Relaxed crystal structures

LuCu6O8I (Fm-3m), relaxed in r2SCAN+U:
{"group": "Fm-3m", "cell": {"a": 9.224}, "sites": [["Lu", "4a", 0, 0, 0], ["Cu", "24d", 0, 0.25, 0.25], ["I", "4b", 0.5, 0.5, 0.5], ["O", "32f", 0.1428, 0.1428, 0.1428]]}

Sr4Cu2O7 (Cmmm), relaxed in r2SCAN+U:
{"group": "Cmmm", "cell": {"a": 8.127, "b": 15.575, "c": 3.395}, "sites": [["Sr", "4e", 0.25, 0.25, 0], ["Sr", "4g", 0.2688, 0, 0], ["Cu", "4j", 0, 0.3777, 0.5], ["O", "2c", 0.5, 0, 0.5], ["O", "4j", 0, 0.2631, 0.5], ["O", "8q", 0.2282, 0.3805, 0.5]]}
